Relaxed point defects in Ba4Ti3O10 (Fmm2)

Each is one defect in a periodic cell, named by the atoms that it adds and removes. Nearby atoms may have rearranged, and its site needn't be the most stable one. Unless it was free, the lattice is the bulk crystal's, which may come from another functional.

One interstitial Ag atom (AgBa20O50Ti15, charge +3), loosely relaxed in r2SCAN:
86
Lattice="8.5529 0 2.8616 -2.851 0 8.5847 -2.851 -14.5815 0" pbc="T T T"
O -1.4 -10.569 1.461
O 1.479 -10.579 1.543
O 1.413 -4.022 1.504
O 1.448 -0.023 1.469
O 4.347 -0.014 1.56
O -2.845 -12.59 2.817
Ti -2.9 -10.531 2.794
Ti 0.001 -4.067 2.794
Ti 5.687 -4.061 2.796
Ti -0.051 -0.097 2.779
Ba 0.011 -12.622 2.883
Ba 5.742 -12.618 2.913
Ti 2.836 -10.534 2.862
Ba 0.002 -8.656 2.88
Ba 5.663 -8.641 2.872
O 0.006 -5.96 2.926
O 5.695 -5.952 2.93
Ba 2.846 -5.904 2.874
O 0.032 -1.989 2.905
Ba 2.849 -2.05 2.866
Ti 5.687 -0.102 2.855
O 2.893 -12.584 3.025
O 2.834 -8.626 2.974
O 5.69 -2.005 2.964
O -1.39 -10.585 4.373
O 1.412 -10.58 4.398
O 4.31 -10.541 4.374
O -1.444 -4.011 4.37
O 1.453 -4.015 4.377
O 4.245 -4.018 4.379
O 7.158 -4.022 4.376
O 7.164 -0.056 4.383
O 1.458 -0.013 4.379
O 4.262 -0.016 4.404
Ba -3.217 -12.624 5.302
Ti 0.009 -10.477 5.632
Ti 2.849 -0.138 5.617
Ba 2.796 -12.623 5.719
Ba -2.859 -8.683 5.723
Ba 2.854 -8.653 5.75
Ba -0.005 -5.897 5.725
Ba 5.707 -5.904 5.724
Ti 2.842 -4.085 5.667
Ba 5.699 -2.052 5.736
Ba -0.006 -2.028 5.718
O -0.014 -12.593 5.837
O -0.013 -8.623 5.8
O 5.751 -8.637 5.757
O -2.849 -5.963 5.781
O 2.85 -5.963 5.793
O 2.836 -1.983 5.807
O -1.412 -14.566 7.248
Ag -1.436 -12.584 7.224
O -4.212 -10.558 7.237
O -1.412 -10.594 7.236
O 4.249 -10.519 7.169
O -1.392 -4.024 7.233
O 1.407 -4.018 7.235
O 4.302 -4.015 7.233
O 7.084 -0.086 7.172
O -1.361 -0.027 7.235
O 1.449 -10.562 7.268
O 4.303 -0.024 7.291
Ti 2.826 -10.503 8.534
Ti -0.001 -4.097 8.517
Ti 5.696 -4.074 8.512
Ti 5.673 -0.138 8.527
Ti -2.968 -10.462 8.625
Ba 0.003 -8.693 8.637
O -2.81 -8.615 8.636
O 0.007 -5.973 8.644
Ba -2.858 -5.895 8.586
Ba 2.855 -5.9 8.596
Ba -2.878 -2.067 8.585
O 0.025 -1.985 8.64
Ba 2.845 -2.018 8.612
Ti -0.132 -0.149 8.612
O -2.806 -12.591 8.662
O 2.891 -12.569 8.659
O 2.874 -8.614 8.654
O 5.713 -2.007 8.659
Ba 0.427 -12.625 9.072
O 1.455 -10.519 10.143
O 1.446 -4.016 10.092
O 4.246 -4.015 10.093
O 4.32 -0.082 10.166

One interstitial Ag atom (AgBa20O50Ti15, charge +2, atomic moments summing to 0.9 μB), loosely relaxed in r2SCAN:
86
Lattice="8.5529 0 2.8616 -2.851 0 8.5847 -2.851 -14.5815 0" pbc="T T T"
O -1.418 -10.558 1.475
O 1.481 -10.585 1.54
O 1.411 -4.024 1.512
O 1.434 -0.046 1.482
O 4.35 -0.018 1.559
O -2.845 -12.597 2.817
Ti -2.882 -10.527 2.779
Ti 0.001 -4.059 2.798
Ti 5.691 -4.054 2.798
Ti -0.026 -0.095 2.757
Ba 0.009 -12.628 2.883
Ba 5.74 -12.623 2.903
Ti 2.828 -10.531 2.868
Ba 0 -8.669 2.883
Ba 5.68 -8.652 2.874
O 0.005 -5.959 2.933
O 5.697 -5.955 2.933
Ba 2.849 -5.898 2.879
O 0.024 -1.999 2.919
Ba 2.852 -2.031 2.87
Ti 5.683 -0.096 2.861
O 2.885 -12.589 3.016
O 2.846 -8.619 2.958
O 5.699 -2.013 2.959
O -1.395 -10.592 4.372
O 1.423 -10.57 4.385
O 4.308 -10.545 4.372
O -1.445 -4.014 4.374
O 1.453 -4.013 4.38
O 4.25 -4.022 4.378
O 7.159 -4.02 4.378
O 7.163 -0.059 4.382
O 1.454 -0.013 4.379
O 4.272 -0.037 4.396
Ba -3.204 -12.627 5.314
Ti -0.002 -10.504 5.644
Ti 2.841 -0.109 5.629
Ba 2.799 -12.631 5.713
Ba -2.849 -8.689 5.73
Ba 2.85 -8.661 5.746
Ba 0 -5.901 5.729
Ba 5.706 -5.905 5.725
Ti 2.846 -4.064 5.665
Ba 0 -2.016 5.722
Ba 5.698 -2.035 5.734
O 0.06 -12.597 5.756
O 0.019 -8.623 5.768
O 5.735 -8.63 5.771
O -2.846 -5.962 5.788
O 2.851 -5.957 5.802
O 2.856 -1.994 5.791
Ag -1.453 -12.58 7.213
O -4.215 -10.568 7.233
O -1.42 -10.481 7.233
O 4.24 -10.526 7.178
O -1.392 -4.019 7.234
O 1.407 -4.009 7.239
O 4.307 -4.013 7.236
O 1.432 -0.095 7.247
O 7.076 -0.086 7.186
O -1.362 -0.025 7.234
O 1.445 -10.569 7.266
O 4.298 -0.026 7.29
Ti 2.82 -10.506 8.535
Ti -0.002 -4.072 8.519
Ti 5.699 -4.067 8.518
Ti 5.673 -0.128 8.522
Ti -2.94 -10.489 8.598
Ba -0.007 -8.696 8.63
O 0.007 -5.963 8.649
Ba -2.858 -5.897 8.592
Ba 2.856 -5.893 8.599
Ba -2.863 -2.049 8.585
Ba 2.843 -2.011 8.609
Ti -0.091 -0.121 8.575
O -2.89 -12.596 8.739
O 2.881 -12.581 8.657
O -2.848 -8.614 8.672
O 2.869 -8.613 8.655
O 0.005 -1.993 8.665
O 5.71 -2.01 8.663
Ba 0.393 -12.629 9.041
O 1.457 -10.528 10.136
O 1.449 -4.015 10.096
O 4.253 -4.016 10.098
O 4.315 -0.079 10.164

One interstitial S atom (Ba20O50STi15, charge -2), loosely relaxed in r2SCAN:
86
Lattice="8.5529 0 2.8616 -2.851 0 8.5847 -2.851 -14.5815 0" pbc="T T T"
O -1.481 -10.736 1.542
O 1.465 -10.642 1.53
O 1.384 -3.922 1.509
O 1.402 -0.003 1.537
O 4.313 -0.006 1.525
Ti -2.851 -14.574 2.805
Ti -2.838 -10.636 2.799
Ti 0.006 -3.932 2.831
Ti 5.662 -3.947 2.813
Ti 5.703 -0.002 2.795
Ba 0.006 -12.624 2.878
O 2.875 -12.648 2.938
Ba 5.704 -12.636 2.869
Ti 2.809 -10.636 2.898
Ba 0 -8.733 2.894
Ba 5.68 -8.738 2.873
O 0.007 -5.909 2.915
O 5.641 -5.913 2.924
Ba 2.852 -5.843 2.921
Ba 2.849 -1.95 2.876
O -2.864 -12.635 2.966
O 2.848 -8.668 2.997
O 0.002 -1.957 2.961
O 5.725 -1.955 2.966
O 1.476 -10.743 4.329
O 1.508 -3.891 4.327
O -1.404 -14.575 4.386
O -1.405 -10.634 4.368
O 4.3 -10.645 4.389
O -1.431 -3.948 4.383
O 4.288 -3.942 4.372
O 7.131 -3.891 4.439
O -1.447 -0.003 4.4
O 4.252 -0.005 4.382
O 7.166 -0.002 4.393
O 0.277 -8.781 5.546
Ba -3.024 -8.76 5.578
Ba 0.198 -5.822 5.586
Ti -0.005 -14.558 5.66
Ba -2.852 -12.618 5.743
Ba 2.84 -12.643 5.75
Ti -0.025 -10.553 5.723
O 5.716 -8.677 5.728
Ba 5.714 -5.858 5.729
Ti 2.919 -3.935 5.717
Ba 0.008 -1.974 5.745
Ba 5.708 -1.945 5.749
O -0.002 -12.641 5.806
Ba 2.877 -8.737 5.766
O 2.92 -5.916 5.793
O 2.841 -1.953 5.786
O -4.25 -14.576 7.247
O -4.251 -10.657 7.223
O 4.193 -10.699 7.214
O -1.427 -10.547 7.22
S -1.411 -7.289 7.18
O -1.431 -4.038 7.217
O 1.409 -3.95 7.229
O 4.254 -3.845 7.17
O 1.405 -0.007 7.246
O 1.45 -14.58 7.254
O 1.428 -10.651 7.256
O 5.448 -5.819 8.381
Ti -2.856 -10.569 8.537
Ti -0.023 -4.017 8.54
Ti -0.002 -0.002 8.517
Ti 5.697 -0.041 8.528
Ba -0.01 -12.615 8.606
Ti 2.831 -10.67 8.56
Ba 2.828 -5.854 8.601
Ti 5.722 -4.045 8.562
Ba -2.849 -1.968 8.59
Ba 2.846 -1.962 8.591
O -2.833 -12.633 8.665
O 2.84 -12.617 8.678
O 2.844 -8.679 8.658
O -0.015 -1.954 8.655
O 5.699 -1.943 8.672
Ba 0.149 -8.766 8.81
Ba -3.025 -5.832 8.762
O -3.096 -8.799 8.875
O 0.2 -5.778 8.914
O 4.248 -3.952 10.104
O 1.471 -3.849 10.138
O 4.256 -0.013 10.108
O 1.45 -10.69 10.16

One interstitial S atom (Ba20O50STi15), loosely relaxed in r2SCAN:
86
Lattice="8.5529 0 2.8616 -2.851 0 8.5847 -2.851 -14.5815 0" pbc="T T T"
O -1.409 -10.693 1.545
O 1.497 -10.657 1.516
O 1.435 -3.954 1.479
O 1.389 -0.019 1.525
O 4.309 -0.002 1.528
Ti 5.682 -3.987 2.732
Ti -2.801 -10.823 2.835
Ti 2.865 -10.621 2.801
Ba 0.146 -8.72 2.823
Ba 5.694 -8.719 2.78
O 0.124 -5.887 2.847
Ti 0.042 -4.028 2.765
Ba 2.856 -1.981 2.843
Ti -0.008 -0.106 2.784
Ti 5.705 -0.035 2.788
O -2.862 -12.651 2.947
Ba 0.041 -12.662 2.878
Ba 5.695 -12.657 2.851
O 2.875 -8.667 2.929
Ba 2.884 -5.893 2.863
O 5.698 -5.902 2.875
O -0.002 -1.983 2.934
O 5.683 -1.971 2.929
O 2.884 -12.601 2.98
O -1.833 -7.602 3.935
O 1.388 -3.962 4.346
O 4.163 -3.922 4.313
O 7.18 -3.942 4.332
O -1.435 -10.611 4.366
O 1.389 -10.624 4.383
O -1.474 -3.993 4.38
O 1.434 -0.015 4.372
O 4.238 -0.016 4.389
O 7.149 -0.029 4.386
O 4.365 -10.527 4.452
Ba -0.137 -5.964 5.631
Ti 2.75 -4.001 5.637
Ti 2.819 -0.028 5.642
Ba 2.82 -12.638 5.727
Ti -0.047 -10.615 5.671
Ba 2.705 -8.714 5.75
O 2.776 -5.912 5.742
Ba 5.64 -5.581 5.666
Ba -0.041 -1.994 5.725
Ba 5.67 -1.968 5.717
Ba -2.866 -12.655 5.761
O -0.024 -12.621 5.793
S 5.672 -8.368 5.799
O 2.804 -1.975 5.794
Ba -2.905 -8.724 5.918
O 0.023 -8.719 5.893
O -2.959 -5.872 5.91
O 1.445 -10.662 7.249
O -1.461 -10.645 7.25
O -1.422 -3.991 7.233
O 1.369 -4 7.194
O 4.253 -3.958 7.239
O -1.401 -0.011 7.248
O 1.392 -0.009 7.244
O 4.295 -0.014 7.236
O 7.09 -0.02 7.237
O -4.267 -10.658 7.282
O 4.255 -10.676 7.27
Ti 2.847 -10.635 8.5
Ba 2.837 -5.901 8.529
Ti -0.027 -4.047 8.492
Ti 5.656 -4.004 8.539
Ti -0.011 -0.045 8.509
Ti 5.683 -0.023 8.5
Ba -0.007 -12.639 8.584
Ti -2.876 -10.659 8.562
Ba -0.006 -8.743 8.601
O 2.83 -8.679 8.638
O -0.022 -5.964 8.632
Ba -2.889 -5.891 8.611
Ba -2.856 -1.988 8.57
O 0.001 -1.979 8.643
Ba 2.829 -1.977 8.561
O -2.849 -12.629 8.676
O 2.838 -12.635 8.674
O -2.854 -8.694 8.69
O 5.689 -1.973 8.664
O 1.447 -3.989 10.04
O 1.414 -10.631 10.117
O 4.23 -3.927 10.082
O 4.242 -0.015 10.109

One interstitial S atom (Ba20O50STi15, charge +2), loosely relaxed in r2SCAN:
86
Lattice="8.5529 0 2.8616 -2.851 0 8.5847 -2.851 -14.5815 0" pbc="T T T"
O 1.442 -10.668 1.512
O -1.462 -10.646 1.52
O 1.404 -4.001 1.524
O 1.378 -0.006 1.535
O 4.316 -0.013 1.524
Ti -2.823 -10.798 2.732
Ba 5.689 -12.677 2.826
Ti 2.757 -10.677 2.827
Ba -0.085 -8.727 2.822
O 2.846 -8.686 2.775
Ba 2.874 -5.856 2.818
Ti 0.002 -4.036 2.814
Ti 5.7 -4.035 2.779
Ti -0.025 -0.11 2.784
Ti 5.71 -0.064 2.78
Ba 0.008 -12.698 2.872
O 2.871 -12.591 2.934
Ba 5.665 -8.72 2.892
O 5.704 -5.943 2.933
O -0.005 -1.988 2.931
Ba 2.857 -1.991 2.854
O 5.709 -1.979 2.926
O -2.919 -12.588 2.965
O 0.007 -5.954 2.955
O 1.358 -10.636 4.287
O -1.427 -10.641 4.355
O 4.284 -10.574 4.418
O -1.446 -3.98 4.373
O 1.439 -3.976 4.363
O 4.249 -3.978 4.359
O 7.158 -3.999 4.378
O -1.442 -0.018 4.372
O 1.444 -0.001 4.384
O 4.247 0.001 4.387
O 7.15 -0.013 4.384
Ba 2.3 -8.444 5.245
Ti 2.838 -4.008 5.644
Ti 2.835 -0.054 5.638
Ba 2.803 -12.616 5.732
Ti -0.1 -10.676 5.656
Ba -0.038 -5.812 5.746
Ba 5.695 -5.812 5.736
Ba -0.008 -1.979 5.73
Ba 5.689 -1.984 5.714
Ba -2.869 -12.636 5.764
O -0.006 -12.591 5.799
O -0.101 -8.701 5.801
O 5.686 -8.609 5.811
O -2.826 -5.89 5.827
O 2.845 -5.9 5.77
O 2.845 -1.972 5.795
Ba -2.571 -8.522 6.29
S 4.459 -8.651 6.905
O 1.515 -10.564 7.209
O -1.392 -3.968 7.242
O 1.405 -3.986 7.227
O 4.306 -3.988 7.229
O -1.395 -0.009 7.246
O 1.391 -0.001 7.246
O 4.312 0.001 7.243
O -1.413 -10.664 7.275
O -4.223 -10.603 7.287
O 4.434 -10.247 7.262
Ti 0.012 -4.024 8.509
Ti 5.685 -3.993 8.528
Ti -0.004 -0.059 8.511
Ti 5.709 -0.036 8.484
Ba 0 -12.663 8.584
O 2.934 -12.54 8.59
Ti -2.859 -10.695 8.563
Ti 2.701 -10.58 8.635
Ba 0.024 -8.712 8.644
O -0.009 -5.943 8.633
Ba 2.88 -5.927 8.552
Ba -2.861 -5.84 8.647
Ba -2.848 -1.997 8.577
Ba 2.852 -1.99 8.578
O -2.865 -12.613 8.684
O 2.849 -8.658 8.746
O 0.003 -1.979 8.669
O 5.701 -1.967 8.655
O -2.87 -8.677 8.819
O 1.433 -10.647 10.049
O 1.409 -14.577 10.097
O 1.457 -4.003 10.081
O 4.255 -3.988 10.092

One interstitial S atom (Ba20O50STi15, charge +4), loosely relaxed in r2SCAN:
86
Lattice="8.5529 0 2.8616 -2.851 0 8.5847 -2.851 -14.5815 0" pbc="T T T"
O -1.398 -10.506 1.414
O 1.347 -10.484 1.455
O 1.417 -0.012 1.529
O 4.309 -0.019 1.528
O 1.448 -3.921 1.595
Ti -2.837 -10.651 2.638
Ba 5.662 -12.654 2.833
Ti 2.829 -10.613 2.8
Ba 5.673 -8.698 2.81
Ti 5.691 -0.06 2.795
Ti 0.026 -0.005 2.779
Ba 0.004 -12.657 2.875
O -2.81 -12.585 2.887
O 2.765 -12.55 2.927
O 2.84 -8.661 2.933
Ba 2.894 -5.869 2.935
Ti 5.703 -3.999 2.862
Ti 0.051 -3.913 2.905
Ba 2.882 -1.98 2.886
Ba -0.04 -8.73 2.968
O 0.069 -5.884 3.014
O 5.755 -5.904 3.006
O 5.742 -1.968 2.955
O 0.024 -1.947 3.006
O -1.39 -10.642 4.342
O 4.295 -10.638 4.274
O 4.328 -14.575 4.394
O 4.363 -3.964 4.429
O 1.597 -3.887 4.417
O 1.481 -0.019 4.415
O 4.257 -0.028 4.4
O 1.308 -10.464 4.468
O -1.389 -3.996 4.502
O 7.185 -3.898 4.506
Ba -3.164 -9.136 5.464
Ba -2.9 -12.703 5.684
Ba 2.853 -12.653 5.668
Ti -0.088 -10.862 5.727
Ba 2.906 -8.717 5.687
O 5.656 -8.734 5.704
Ba 0.307 -5.641 5.696
Ti 3.002 -3.993 5.716
Ti 2.875 -0.124 5.668
O 0.003 -12.634 5.79
O 2.955 -5.907 5.834
Ba 5.796 -5.887 5.81
Ba 0.055 -1.954 5.765
Ba 5.764 -1.951 5.754
O -2.729 -6.522 5.869
O 2.934 -1.991 5.869
O -0.802 -8.08 6.051
S -1.736 -7.147 6.867
O 4.013 -10.771 7.117
O -1.472 -10.638 7.195
O 1.269 -10.537 7.204
O 4.233 -14.565 7.268
O -4.263 -10.633 7.291
O -1.379 -4.065 7.278
O 4.415 -4.07 7.334
O 1.476 -3.955 7.326
O -1.394 -0.01 7.253
O 1.404 -0.017 7.259
O 4.305 -0.008 7.266
O -2.569 -8.062 7.799
Ti 2.834 -14.51 8.514
Ti -2.845 -10.856 8.51
Ti 2.668 -10.645 8.452
Ti -0.001 -0.132 8.518
Ba -0.033 -12.688 8.635
O 2.757 -8.735 8.613
Ti 0.056 -4.052 8.588
Ti 5.767 -3.778 8.649
Ba -2.841 -1.952 8.646
Ba 2.865 -1.994 8.635
O -2.85 -12.625 8.66
O 2.771 -12.616 8.667
Ba 2.902 -5.89 8.662
O 0.009 -1.983 8.671
O 5.732 -1.989 8.697
Ba 0.058 -8.69 8.756
O 0.15 -5.893 8.816
Ba -2.904 -5.643 8.926
O 1.334 -10.634 10.071
O 4.348 -4.028 10.127
O 4.245 -0.006 10.125
O 1.511 -3.952 10.166

One interstitial S atom (Ba20O50STi15, charge -1, atomic moments summing to 0.7 μB), loosely relaxed in r2SCAN:
86
Lattice="8.5529 0 2.8616 -2.851 0 8.5847 -2.851 -14.5815 0" pbc="T T T"
O 1.41 -3.913 1.469
O 1.401 0 1.539
O 4.312 -0.001 1.534
O -1.487 -10.688 1.556
O 1.441 -10.631 1.57
Ti -2.848 -14.577 2.8
Ti -2.869 -10.64 2.806
Ti 5.728 -3.977 2.797
Ti 0.042 -3.941 2.754
Ti 5.703 -0.013 2.801
Ba -0.01 -12.627 2.883
Ba 5.699 -12.633 2.884
Ti 2.788 -10.646 2.922
Ba -0.029 -8.723 2.937
Ba 5.675 -8.73 2.913
O 0.055 -5.899 2.868
O 5.714 -5.923 2.924
Ba 2.896 -5.84 2.909
O -0.004 -1.962 2.939
Ba 2.874 -1.945 2.86
O -2.861 -12.627 2.971
O 2.846 -12.633 2.969
O 2.841 -8.669 3.039
O 5.73 -1.953 2.964
O 1.567 -3.86 4.285
O -1.406 -14.579 4.396
O 1.392 -14.579 4.399
O 4.315 -14.574 4.397
O 1.422 -10.692 4.381
O -1.447 -10.614 4.409
O 4.276 -10.648 4.403
O -1.438 -3.965 4.352
O 4.336 -3.946 4.38
O 7.177 -3.945 4.364
O -1.453 0 4.406
Ba 0.265 -5.68 5.534
Ba -3.204 -8.759 5.555
O 0.227 -8.746 5.647
Ti -0.01 -14.576 5.662
Ti -0.087 -10.615 5.745
Ba 5.754 -5.872 5.735
Ti 2.978 -3.924 5.689
Ba 0.016 -1.963 5.731
Ba 5.736 -1.945 5.737
Ba -2.886 -12.619 5.755
O -0.023 -12.61 5.818
Ba 2.828 -12.643 5.76
Ba 2.826 -8.734 5.772
O 5.677 -8.68 5.759
O 2.942 -5.891 5.782
O 2.863 -1.945 5.798
S -1.192 -7.505 6.882
O 4.149 -10.702 7.223
O -1.45 -10.569 7.247
O -1.399 -4.043 7.187
O 1.426 -3.944 7.236
O 4.283 -3.861 7.172
O 1.4 -0.001 7.248
O -4.25 -14.578 7.253
O 1.447 -14.576 7.26
O 1.38 -10.664 7.299
O -4.267 -10.628 7.262
Ti -2.857 -14.576 8.518
Ti -2.873 -10.546 8.543
O 5.443 -5.835 8.493
Ti 0 -4.002 8.521
Ti 5.727 -4.033 8.536
Ti 5.689 -0.038 8.528
Ba -0.041 -12.63 8.633
Ti 2.753 -10.685 8.57
Ba -2.862 -5.893 8.619
Ba 2.808 -5.85 8.584
Ba -2.837 -1.959 8.575
Ba 2.847 -1.958 8.596
O -2.848 -12.62 8.678
O 2.825 -12.623 8.7
O 2.759 -8.685 8.689
O -0.006 -1.957 8.653
O 5.703 -1.954 8.67
Ba 0.111 -8.758 8.925
O -3.029 -8.726 8.852
O 0.105 -5.809 8.87
O 1.493 -3.898 10.124
O 4.275 -3.947 10.098
O 4.251 -0.003 10.12
O 1.424 -10.69 10.177

One interstitial S atom (Ba20O50STi15, charge +1, atomic moments summing to 0.8 μB), loosely relaxed in r2SCAN:
86
Lattice="8.5529 0 2.8616 -2.851 0 8.5847 -2.851 -14.5815 0" pbc="T T T"
O 1.462 -14.579 1.533
O 1.502 -10.648 1.526
O 1.427 -3.972 1.488
O 1.39 -0.023 1.527
O -1.428 -10.63 1.574
Ba 5.691 -8.709 2.739
Ti 5.683 -3.987 2.728
Ba 5.702 -12.662 2.849
Ti 2.886 -10.631 2.801
Ba 0.207 -8.729 2.832
Ti 0.032 -4.034 2.77
Ba 2.855 -1.985 2.845
Ti -0.01 -0.125 2.784
Ti 5.711 -0.039 2.786
O -2.865 -12.663 2.944
Ba 0.044 -12.667 2.881
Ti -2.818 -10.86 2.859
O 2.89 -8.672 2.939
O 0.08 -5.91 2.865
Ba 2.881 -5.888 2.864
O 5.695 -5.905 2.887
O -0.003 -1.993 2.935
O 5.691 -1.971 2.92
O 2.893 -12.594 2.982
O -1.924 -7.646 3.845
O 1.387 -3.973 4.348
O 4.161 -3.914 4.312
O 7.177 -3.941 4.333
O -1.447 -10.601 4.369
O 1.388 -10.623 4.388
O -1.476 -3.991 4.376
O 1.434 -0.013 4.375
O 4.237 -0.013 4.388
O 7.152 -0.033 4.386
O 4.366 -10.512 4.455
Ba 5.625 -5.558 5.649
Ti 2.748 -3.997 5.638
Ti 2.817 -0.035 5.64
Ba 2.814 -12.651 5.728
Ti -0.048 -10.631 5.664
Ba -0.117 -5.935 5.655
O 2.793 -5.914 5.747
Ba -0.04 -1.994 5.727
Ba 5.667 -1.962 5.714
Ba -2.867 -12.665 5.775
O -0.028 -12.61 5.794
Ba 2.666 -8.71 5.756
S 5.643 -8.413 5.753
O 2.802 -1.972 5.797
O 0.008 -8.709 5.866
O -2.934 -5.9 5.869
Ba -2.883 -8.737 5.977
O 1.45 -10.648 7.246
O 4.282 -10.623 7.249
O -1.422 -3.995 7.231
O 1.368 -4 7.193
O 4.258 -3.954 7.239
O 4.296 -0.011 7.24
O 7.093 -0.021 7.239
O -4.257 -10.644 7.283
O -1.459 -10.638 7.263
O -1.401 -0.006 7.252
O 1.386 0 7.252
Ti 2.843 -10.641 8.502
Ba 2.84 -5.89 8.531
Ti -0.027 -4.049 8.495
Ti 5.66 -4.009 8.533
Ti -0.015 -0.057 8.518
Ti 5.685 -0.037 8.499
Ba -0.006 -12.645 8.587
Ti -2.862 -10.66 8.57
Ba 0 -8.733 8.601
O 2.849 -8.676 8.64
O -0.019 -5.96 8.63
Ba -2.887 -5.886 8.609
Ba -2.856 -1.993 8.567
O -0.003 -1.976 8.647
Ba 2.827 -1.977 8.562
O -2.863 -12.608 8.702
O 2.859 -12.611 8.656
O -2.856 -8.686 8.708
O 5.689 -1.974 8.661
O 1.447 -3.989 10.04
O 1.429 -10.627 10.105
O 4.235 -3.948 10.074
O 4.25 -0.005 10.104

One interstitial S atom (Ba20O50STi15, charge +3, atomic moments summing to 0.8 μB), loosely relaxed in r2SCAN:
86
Lattice="8.5529 0 2.8616 -2.851 0 8.5847 -2.851 -14.5815 0" pbc="T T T"
O -1.477 -14.574 1.534
O 1.448 -10.661 1.494
O -1.473 -10.59 1.514
O 1.392 -4.004 1.512
O 4.304 -0.006 1.522
Ti -2.833 -10.747 2.737
Ti 2.726 -10.681 2.84
Ba -0.084 -8.716 2.839
O 2.862 -8.676 2.777
Ba 2.855 -5.854 2.812
Ti -0.012 -4.041 2.813
Ti 5.689 -4.041 2.78
Ba 2.847 -2 2.846
Ti -0.031 -0.109 2.794
Ti 5.7 -0.074 2.776
Ba -0.009 -12.682 2.868
Ba 5.687 -12.683 2.862
O 2.885 -12.578 2.913
Ba 5.693 -8.717 2.877
O -0.008 -5.952 2.946
O 5.694 -5.957 2.919
O -0.013 -1.98 2.925
O 5.702 -1.978 2.921
O -2.921 -12.548 2.977
O 1.377 -10.636 4.268
O -1.407 -14.578 4.382
O 1.396 -14.576 4.379
O -1.45 -10.589 4.397
O 4.287 -10.556 4.4
O -1.452 -3.985 4.368
O 1.44 -3.976 4.357
O 4.247 -3.989 4.353
O 7.148 -4.007 4.373
O -1.449 -0.015 4.377
O 7.147 -0.004 4.387
Ba 2.431 -8.502 5.258
Ti 2.844 -4.012 5.635
Ti 2.839 -0.067 5.633
Ba 2.807 -12.64 5.712
Ti -0.087 -10.681 5.677
Ba -0.005 -5.806 5.73
Ba 5.666 -5.844 5.744
Ba -0.002 -1.993 5.726
Ba 5.687 -2.006 5.704
Ba -2.85 -12.648 5.762
O 0.001 -12.573 5.79
O 0.011 -8.684 5.788
O -2.847 -5.903 5.803
O 2.825 -5.905 5.764
O 2.845 -1.967 5.786
O 5.532 -8.651 5.971
Ba -2.411 -8.444 6.319
O -1.469 -14.578 7.244
O -4.208 -10.559 7.234
O 1.527 -10.576 7.232
O 4.316 -10.258 7.229
S 4.306 -8.681 7.205
O -1.407 -3.979 7.23
O 1.394 -3.982 7.225
O 4.298 -3.988 7.225
O -1.408 -0.007 7.242
O 4.31 0 7.244
O -1.378 -10.635 7.271
O 3.084 -8.651 8.505
Ti -0.011 -4.033 8.505
Ti 5.69 -4.021 8.519
Ti -0.02 -0.074 8.509
Ti 5.7 -0.103 8.496
Ba -0.031 -12.684 8.587
O 2.927 -12.55 8.602
Ti -2.852 -10.682 8.555
O -0.009 -5.951 8.618
Ba 2.864 -5.857 8.554
Ba -2.868 -5.841 8.647
Ba -2.861 -2.003 8.583
Ba 2.837 -1.994 8.574
O 5.697 -1.977 8.648
O -2.88 -12.58 8.669
Ti 2.704 -10.736 8.662
Ba 0.059 -8.718 8.677
O -0.013 -1.974 8.66
O -2.834 -8.668 8.802
O 1.478 -10.591 10.039
O 1.408 -14.58 10.093
O 1.448 -4.004 10.077
O 4.245 -3.993 10.09
